Relaxed structures: Im-3m Nb(110) on Pmn21 Ag3PSe4(010)

15 cells of Nb(110) on 2 of Ag3PSe4(010), with [3-3-5] along [101]; the film is strained by −2.4% and −3.2% in the plane and +4.7% along its normal. The learned potential PET-MAD placed the film on the substrate, for up to three pairs of terminations. DFT then relaxed up to 6 Å on each side of the interface, with the rest of the substrate held and the rest of the film rigid, and the same atoms of each slab alone.

The interface (Ag48Nb75P16Se64), relaxed in r2SCAN+rVV10:
203
Lattice="6.8173 7.9721 0 -6.8173 7.9721 0 0 0 51.84" pbc="T T F"
Se -2.985 6.195 6.757
Se 3.832 6.195 6.757
Se -2.989 9.756 6.758
Se 3.828 9.756 6.758
Se -5.905 7.962 7.747
Se 0.912 7.962 7.747
Ag -0.735 2.116 7.903
Ag -0.737 5.837 7.89
P -3.679 7.975 7.902
P 3.138 7.975 7.902
Ag -0.735 10.088 7.903
Ag -0.737 13.809 7.89
Ag -3.147 3.989 8.262
Ag -3.147 11.962 8.262
Se 0.799 3.983 8.79
Se 0.799 11.955 8.79
Se -2.762 7.975 9.961
Se 4.055 7.975 9.961
Ag -0.02 7.972 10.232
Ag 6.797 7.972 10.232
Se -2.43 3.985 10.794
P -0.199 3.986 10.772
Se -2.43 11.957 10.794
P -0.199 11.959 10.772
Ag -3.807 6.166 11.526
Ag 3.01 6.166 11.526
Ag -3.807 9.778 11.526
Ag 3.01 9.778 11.526
Se 0.468 2.17 11.853
Se 0.468 5.802 11.853
Se 0.468 10.143 11.853
Se 0.468 13.774 11.853
Se -2.941 6.157 14.062
Se 3.877 6.157 14.062
Se -2.941 9.788 14.062
Se 3.877 9.788 14.062
Ag -0.399 2.18 14.39
Ag -0.398 5.792 14.39
Ag -0.399 10.152 14.39
Ag -0.398 13.764 14.39
Se -5.842 7.972 15.138
Se 0.975 7.972 15.138
P -3.622 7.972 15.182
P 3.195 7.972 15.182
Ag 3.405 3.986 15.507
Ag 3.405 11.958 15.507
Se 0.72 3.986 15.882
Se 0.72 11.958 15.882
Se -2.688 7.972 17.2
Se 4.129 7.972 17.2
Ag -0.003 7.972 17.574
Ag 6.814 7.972 17.574
Se -2.433 3.986 17.943
P -0.213 3.986 17.9
Se -2.433 11.958 17.943
P -0.213 11.958 17.9
Ag -3.807 6.166 18.692
Ag 3.01 6.166 18.692
Ag -3.807 9.778 18.692
Ag 3.01 9.778 18.692
Se 0.468 2.17 19.019
Se 0.468 5.802 19.019
Se 0.468 10.143 19.019
Se 0.468 13.774 19.019
Se -2.941 6.157 21.228
Se 3.877 6.157 21.228
Se -2.941 9.788 21.228
Se 3.877 9.788 21.228
Ag -0.399 2.18 21.556
Ag -0.398 5.792 21.556
Ag -0.399 10.152 21.556
Ag -0.398 13.764 21.556
Se -5.842 7.972 22.304
P -3.622 7.972 22.348
Se 0.975 7.972 22.304
P 3.195 7.972 22.348
Ag 3.405 3.986 22.673
Ag 3.405 11.958 22.673
Se 0.72 3.986 23.048
Se 0.72 11.958 23.048
Se -2.688 7.972 24.365
Se 4.129 7.972 24.365
Ag -0.003 7.972 24.74
Ag 6.814 7.972 24.74
Se -2.433 3.986 25.109
P -0.213 3.986 25.066
Se -2.433 11.958 25.109
P -0.213 11.958 25.066
Ag -3.807 6.166 25.858
Ag 3.01 6.166 25.858
Ag -3.807 9.778 25.858
Ag 3.01 9.778 25.858
Se 0.468 2.17 26.185
Se 0.468 5.802 26.185
Se 0.468 10.143 26.185
Se 0.468 13.774 26.185
Se -2.941 6.157 28.394
Se 3.877 6.157 28.394
Se -2.941 9.788 28.394
Se 3.877 9.788 28.394
Ag -0.399 2.18 28.722
Ag -0.398 5.792 28.722
Ag -0.399 10.152 28.722
Ag -0.398 13.764 28.722
Ag 2.557 3.963 29.095
P -3.748 7.954 29.402
Ag 2.534 11.971 29.351
P 3.18 7.965 29.526
Se -5.9 7.958 29.773
Se 1.012 7.998 30.045
Se 0.379 4.034 30.414
Se 0.251 11.966 30.431
Ag -1.988 3.122 31.059
Se -2.441 8.124 31.212
Se 4.563 8.013 31.274
Ag -2.341 6.035 32.703
Ag 1.007 8.044 32.784
Ag 3.416 9.514 33.092
Ag -4.033 8.306 33.18
Ag 3.408 6.736 33.258
Se 0.3 1.865 33.447
P -2.207 3.714 33.498
Se 0.468 5.38 33.483
Se -1.036 9.608 33.532
Se 1.499 11.429 33.471
Se 0.695 14.559 33.507
Se -3.698 11.403 33.645
P -1.489 13.07 33.648
Nb -1.393 1.935 35.432
Nb 0.913 3.489 35.424
Nb -1.404 5.072 35.439
Nb 0.895 9.749 35.425
Nb -3.735 6.566 35.478
Nb -1.454 8.088 35.502
Nb -5.955 8.263 35.474
Nb -1.429 11.371 35.474
Nb 3.129 11.395 35.503
Nb 0.823 12.93 35.496
Nb 3.179 5.116 35.618
Nb 0.961 6.709 35.559
Nb 5.405 6.707 35.562
Nb -3.665 9.746 35.602
Nb 3.187 8.289 35.69
Nb 0.85 1.867 37.915
Nb -1.408 3.465 37.909
Nb -3.672 5.039 37.912
Nb 0.865 5.024 37.929
Nb -1.407 6.612 37.923
Nb -3.687 8.185 37.945
Nb 0.856 8.231 37.933
Nb 5.433 8.246 37.941
Nb -1.397 9.787 37.917
Nb -3.683 11.393 37.942
Nb 0.903 11.392 37.918
Nb -1.384 12.996 37.947
Nb 0.883 14.589 37.935
Nb 3.145 6.645 37.997
Nb 3.167 9.839 37.967
Nb -1.399 1.837 40.387
Nb 0.874 3.431 40.387
Nb -1.399 5.026 40.387
Nb 3.146 5.026 40.387
Nb -3.671 6.62 40.387
Nb 0.874 6.62 40.387
Nb 5.419 6.62 40.387
Nb -5.944 8.215 40.387
Nb -1.399 8.215 40.387
Nb 3.146 8.215 40.387
Nb -3.671 9.809 40.387
Nb 0.874 9.809 40.387
Nb -1.399 11.404 40.387
Nb 3.146 11.404 40.387
Nb 0.874 12.998 40.387
Nb 0.873 1.837 42.822
Nb -1.4 3.432 42.822
Nb -3.672 5.026 42.822
Nb 0.873 5.026 42.822
Nb -1.399 6.621 42.822
Nb 3.145 6.621 42.822
Nb -3.672 8.215 42.822
Nb 0.873 8.215 42.822
Nb 5.418 8.215 42.822
Nb -1.399 9.809 42.822
Nb 3.145 9.809 42.822
Nb -3.672 11.404 42.822
Nb 0.873 11.404 42.822
Nb -1.4 12.998 42.822
Nb 0.873 14.593 42.822
Nb -1.402 1.835 45.137
Nb 0.871 3.429 45.137
Nb -1.402 5.023 45.137
Nb 3.143 5.023 45.137
Nb -3.674 6.618 45.137
Nb 0.871 6.618 45.137
Nb 5.416 6.618 45.137
Nb -5.947 8.212 45.137
Nb -1.402 8.212 45.137
Nb 3.143 8.212 45.137
Nb -3.674 9.807 45.137
Nb 0.871 9.807 45.137
Nb -1.402 11.401 45.137
Nb 3.143 11.401 45.137
Nb 0.871 12.996 45.137

The strained slab of Im-3m Nb(110) alone (Nb75), relaxed in r2SCAN+rVV10:
75
Lattice="6.8173 7.9721 0 -6.8173 7.9721 0 0 0 23.04" pbc="T T F"
Nb -1.401 1.859 6.698
Nb 0.871 3.453 6.698
Nb -1.401 5.048 6.697
Nb 3.144 5.048 6.698
Nb -3.673 6.642 6.698
Nb 0.871 6.642 6.698
Nb 5.417 6.642 6.698
Nb -5.946 8.236 6.698
Nb -1.4 8.236 6.697
Nb 3.144 8.237 6.698
Nb -3.674 9.831 6.698
Nb 0.871 9.831 6.698
Nb -1.402 11.425 6.698
Nb 3.144 11.425 6.698
Nb 0.871 13.02 6.698
Nb 0.871 1.86 9.071
Nb -1.401 3.454 9.071
Nb -3.673 5.048 9.071
Nb 0.871 5.048 9.071
Nb -1.401 6.643 9.071
Nb 3.144 6.643 9.071
Nb -3.673 8.237 9.071
Nb 0.872 8.237 9.071
Nb 5.417 8.237 9.071
Nb -1.401 9.832 9.071
Nb 3.144 9.832 9.071
Nb -3.674 11.426 9.071
Nb 0.871 11.426 9.071
Nb -1.401 13.021 9.071
Nb 0.872 14.615 9.071
Nb -1.401 1.861 11.516
Nb 0.871 3.455 11.516
Nb -1.401 5.05 11.516
Nb 3.144 5.05 11.516
Nb -3.674 6.644 11.516
Nb 0.871 6.644 11.516
Nb 5.416 6.644 11.516
Nb -5.946 8.238 11.516
Nb -1.401 8.238 11.516
Nb 3.144 8.238 11.516
Nb -3.674 9.833 11.516
Nb 0.871 9.833 11.516
Nb -1.401 11.427 11.516
Nb 3.144 11.427 11.516
Nb 0.871 13.022 11.516
Nb 0.87 1.861 13.952
Nb -1.402 3.455 13.952
Nb -3.674 5.05 13.952
Nb 0.87 5.05 13.952
Nb -1.402 6.644 13.952
Nb 3.143 6.644 13.952
Nb -3.674 8.239 13.952
Nb 0.87 8.239 13.952
Nb 5.415 8.239 13.952
Nb -1.402 9.833 13.952
Nb 3.143 9.833 13.952
Nb -3.674 11.428 13.952
Nb 0.87 11.428 13.952
Nb -1.402 13.022 13.952
Nb 0.87 14.616 13.952
Nb -1.404 1.858 16.266
Nb 0.868 3.453 16.266
Nb -1.404 5.047 16.266
Nb 3.141 5.047 16.266
Nb -3.676 6.641 16.266
Nb 0.868 6.641 16.266
Nb 5.413 6.641 16.266
Nb -5.949 8.236 16.266
Nb -1.404 8.236 16.266
Nb 3.141 8.236 16.266
Nb -3.676 9.83 16.266
Nb 0.868 9.83 16.266
Nb -1.404 11.425 16.266
Nb 3.141 11.425 16.266
Nb 0.868 13.019 16.266
